Relaxed structures: TlLiMg3O4

In TlLiMg3O4, every Tl atom was replaced by K or Rb. Each began in the structure of TlLiMg3O4, and the atoms and the lattice relaxed within its symmetry.

TlLiMg3O4 (Cm), relaxed in HSE06 (our DFT code):
{"group": "Cm", "cell": {"a": 11.365, "b": 3.45, "c": 8.004, "beta": 133.42}, "sites": [["Li", "2a", 0.3168, 0.5, 0.2093], ["Mg", "2a", 0.1204, 0.5, 0.4718], ["Mg", "2a", 0.1971, 0, 0.8558], ["Mg", "2a", 0.3574, 0, 0.5554], ["O", "2a", 0.0919, 0.5, 0.7955], ["O", "2a", 0.2199, 0, 0.633], ["O", "2a", 0.2582, 0.5, 0.3875], ["O", "2a", 0.3903, 0, 0.1916], ["Tl", "2a", 0.0135, 0, 0.0402]]}

TlLiMg3O4 (Cm), relaxed in LDA (VASP):
{"group": "Cm", "cell": {"a": 11.076, "b": 3.47, "c": 7.711, "beta": 133.18}, "sites": [["Li", "2a", 0.3127, 0.5, 0.2047], ["Mg", "2a", 0.1242, 0.5, 0.4863], ["Mg", "2a", 0.1997, 0, 0.8609], ["Mg", "2a", 0.3556, 0, 0.5408], ["O", "2a", 0.0949, 0.5, 0.7855], ["O", "2a", 0.2292, 0, 0.6408], ["O", "2a", 0.2515, 0.5, 0.3791], ["O", "2a", 0.388, 0, 0.2048], ["Tl", "2a", 0.0098, 0, 0.0374]]}

TlLiMg3O4 (Cm), relaxed in BEEF-vdW (VASP):
{"group": "Cm", "cell": {"a": 11.527, "b": 3.491, "c": 8.118, "beta": 133.48}, "sites": [["Li", "2a", 0.3187, 0.5, 0.2135], ["Mg", "2a", 0.1195, 0.5, 0.4681], ["Mg", "2a", 0.1974, 0, 0.8568], ["Mg", "2a", 0.3576, 0, 0.5547], ["O", "2a", 0.0915, 0.5, 0.7981], ["O", "2a", 0.2189, 0, 0.6326], ["O", "2a", 0.2604, 0.5, 0.3899], ["O", "2a", 0.389, 0, 0.1931], ["Tl", "2a", 0.0124, 0, 0.0335]]}

TlLiMg3O4 (Cm), relaxed in LAK (VASP):
{"group": "Cm", "cell": {"a": 11.404, "b": 3.469, "c": 8.061, "beta": 133.49}, "sites": [["Li", "2a", 0.3178, 0.5, 0.2103], ["Mg", "2a", 0.1201, 0.5, 0.4698], ["Mg", "2a", 0.1959, 0, 0.8544], ["Mg", "2a", 0.3576, 0, 0.5571], ["O", "2a", 0.0922, 0.5, 0.7975], ["O", "2a", 0.2174, 0, 0.6309], ["O", "2a", 0.2617, 0.5, 0.3934], ["O", "2a", 0.39, 0, 0.1896], ["Tl", "2a", 0.0129, 0, 0.0372]]}

TlLiMg3O4 (Cm), relaxed in HISS (our DFT code):
{"group": "Cm", "cell": {"a": 11.308, "b": 3.445, "c": 7.953, "beta": 133.33}, "sites": [["Li", "2a", 0.3177, 0.5, 0.2111], ["Mg", "2a", 0.1207, 0.5, 0.4771], ["Mg", "2a", 0.1974, 0, 0.8559], ["Mg", "2a", 0.3565, 0, 0.5536], ["O", "2a", 0.0913, 0.5, 0.7873], ["O", "2a", 0.2216, 0, 0.6343], ["O", "2a", 0.2556, 0.5, 0.3847], ["O", "2a", 0.3904, 0, 0.1925], ["Tl", "2a", 0.0144, 0, 0.0436]]}

KLiMg3O4 (Cm), relaxed in PBEsol (our DFT code):
{"group": "Cm", "cell": {"a": 11.394, "b": 3.397, "c": 7.941, "beta": 133.85}, "sites": [["K", "2a", 0.0053, 0, 0.0195], ["Li", "2a", 0.3138, 0.5, 0.2059], ["Mg", "2a", 0.1243, 0.5, 0.4705], ["Mg", "2a", 0.1975, 0, 0.861], ["Mg", "2a", 0.3562, 0, 0.5425], ["O", "2a", 0.0906, 0.5, 0.8131], ["O", "2a", 0.2346, 0, 0.6532], ["O", "2a", 0.2508, 0.5, 0.3758], ["O", "2a", 0.3924, 0, 0.1986]]}

KLiMg3O4 (Cm), relaxed in r2SCAN (our DFT code):
{"group": "Cm", "cell": {"a": 11.38, "b": 3.39, "c": 7.949, "beta": 133.82}, "sites": [["K", "2a", 0.0053, 0, 0.0199], ["Li", "2a", 0.3142, 0.5, 0.2058], ["Mg", "2a", 0.124, 0.5, 0.4691], ["Mg", "2a", 0.1969, 0, 0.8606], ["Mg", "2a", 0.3563, 0, 0.545], ["O", "2a", 0.0902, 0.5, 0.8136], ["O", "2a", 0.2324, 0, 0.6512], ["O", "2a", 0.2531, 0.5, 0.3789], ["O", "2a", 0.393, 0, 0.1962]]}

KLiMg3O4 (Cm), relaxed in BEEF-vdW (VASP):
{"group": "Cm", "cell": {"a": 11.571, "b": 3.428, "c": 8.101, "beta": 133.87}, "sites": [["K", "2a", 0.4939, 0.5, 0.9803], ["Li", "2a", 0.1817, 0, 0.7876], ["Mg", "2a", 0.1436, 0.5, 0.4536], ["Mg", "2a", 0.3035, 0.5, 0.1402], ["Mg", "2a", 0.3774, 0, 0.5332], ["O", "2a", 0.1075, 0.5, 0.8053], ["O", "2a", 0.2454, 0, 0.6191], ["O", "2a", 0.2705, 0.5, 0.3516], ["O", "2a", 0.4111, 0, 0.1889]]}

KLiMg3O4 (Cm), relaxed in HISS (our DFT code):
{"group": "Cm", "cell": {"a": 11.348, "b": 3.378, "c": 7.923, "beta": 133.84}, "sites": [["K", "2a", 0.4944, 0.5, 0.9797], ["Li", "2a", 0.1858, 0, 0.7939], ["Mg", "2a", 0.1439, 0.5, 0.4549], ["Mg", "2a", 0.3027, 0.5, 0.1389], ["Mg", "2a", 0.376, 0, 0.531], ["O", "2a", 0.1069, 0.5, 0.8035], ["O", "2a", 0.2467, 0, 0.6206], ["O", "2a", 0.2679, 0.5, 0.3492], ["O", "2a", 0.41, 0, 0.1881]]}

KLiMg3O4 (Cm), relaxed in LDA (SIESTA):
{"group": "Cm", "cell": {"a": 10.955, "b": 3.455, "c": 7.643, "beta": 133.12}, "sites": [["K", "2a", 0.4953, 0.5, 0.9946], ["Li", "2a", 0.1993, 0, 0.5938], ["Mg", "2a", 0.1455, 0.5, 0.804], ["Mg", "2a", 0.2934, 0.5, 0.4586], ["Mg", "2a", 0.3706, 0, 0.2297], ["O", "2a", 0.1156, 0.5, 0.4649], ["O", "2a", 0.2483, 0.5, 0.1655], ["O", "2a", 0.2655, 0, 0.8899], ["O", "2a", 0.401, 0, 0.6081]]}

RbLiMg3O4 (Cm), relaxed in PBEsol (our DFT code):
{"group": "Cm", "cell": {"a": 11.403, "b": 3.448, "c": 7.997, "beta": 133.58}, "sites": [["Li", "2a", 0.3184, 0.5, 0.212], ["Mg", "2a", 0.1224, 0.5, 0.4699], ["Mg", "2a", 0.1957, 0, 0.8582], ["Mg", "2a", 0.3569, 0, 0.5455], ["O", "2a", 0.0914, 0.5, 0.8086], ["O", "2a", 0.2274, 0, 0.6442], ["O", "2a", 0.2579, 0.5, 0.3868], ["O", "2a", 0.3903, 0, 0.1955], ["Rb", "2a", 0.005, 0, 0.0197]]}

RbLiMg3O4 (Cm), relaxed in r2SCAN (our DFT code):
{"group": "Cm", "cell": {"a": 11.398, "b": 3.447, "c": 8.01, "beta": 133.61}, "sites": [["Li", "2a", 0.1809, 0, 0.7872], ["Mg", "2a", 0.1433, 0.5, 0.4532], ["Mg", "2a", 0.3046, 0.5, 0.1423], ["Mg", "2a", 0.3778, 0, 0.5306], ["O", "2a", 0.1096, 0.5, 0.8056], ["O", "2a", 0.2404, 0, 0.6103], ["O", "2a", 0.2743, 0.5, 0.3575], ["O", "2a", 0.4088, 0, 0.1926], ["Rb", "2a", 0.4948, 0.5, 0.9804]]}

RbLiMg3O4 (Cm), relaxed in LDA (VASP):
{"group": "Cm", "cell": {"a": 11.218, "b": 3.422, "c": 7.836, "beta": 133.45}, "sites": [["Li", "2a", 0.3161, 0.5, 0.2091], ["Mg", "2a", 0.1236, 0.5, 0.4729], ["Mg", "2a", 0.1964, 0, 0.8595], ["Mg", "2a", 0.3567, 0, 0.5419], ["O", "2a", 0.0925, 0.5, 0.8085], ["O", "2a", 0.2294, 0, 0.6456], ["O", "2a", 0.2567, 0.5, 0.3849], ["O", "2a", 0.39, 0, 0.199], ["Rb", "2a", 0.0041, 0, 0.0189]]}

RbLiMg3O4 (Cm), relaxed in BEEF-vdW (VASP):
{"group": "Cm", "cell": {"a": 11.595, "b": 3.477, "c": 8.165, "beta": 133.7}, "sites": [["Li", "2a", 0.3212, 0.5, 0.2162], ["Mg", "2a", 0.1212, 0.5, 0.4672], ["Mg", "2a", 0.1951, 0, 0.8572], ["Mg", "2a", 0.3571, 0, 0.5482], ["O", "2a", 0.09, 0.5, 0.8065], ["O", "2a", 0.2241, 0, 0.6413], ["O", "2a", 0.2605, 0.5, 0.3905], ["O", "2a", 0.3903, 0, 0.1933], ["Rb", "2a", 0.006, 0, 0.0198]]}

RbLiMg3O4 (Cm), relaxed in LAK (VASP):
{"group": "Cm", "cell": {"a": 11.448, "b": 3.442, "c": 8.074, "beta": 133.73}, "sites": [["Li", "2a", 0.3181, 0.5, 0.2113], ["Mg", "2a", 0.1216, 0.5, 0.4669], ["Mg", "2a", 0.1953, 0, 0.8569], ["Mg", "2a", 0.3572, 0, 0.5503], ["O", "2a", 0.0911, 0.5, 0.809], ["O", "2a", 0.224, 0, 0.6411], ["O", "2a", 0.2613, 0.5, 0.3927], ["O", "2a", 0.3907, 0, 0.1919], ["Rb", "2a", 0.0061, 0, 0.0201]]}

RbLiMg3O4 (Cm), relaxed in HISS (our DFT code):
{"group": "Cm", "cell": {"a": 11.362, "b": 3.431, "c": 7.981, "beta": 133.62}, "sites": [["Li", "2a", 0.181, 0, 0.7873], ["Mg", "2a", 0.1435, 0.5, 0.453], ["Mg", "2a", 0.3042, 0.5, 0.1417], ["Mg", "2a", 0.3777, 0, 0.5309], ["O", "2a", 0.1093, 0.5, 0.8054], ["O", "2a", 0.2405, 0, 0.6103], ["O", "2a", 0.2744, 0.5, 0.3575], ["O", "2a", 0.4092, 0, 0.1935], ["Rb", "2a", 0.4946, 0.5, 0.9802]]}
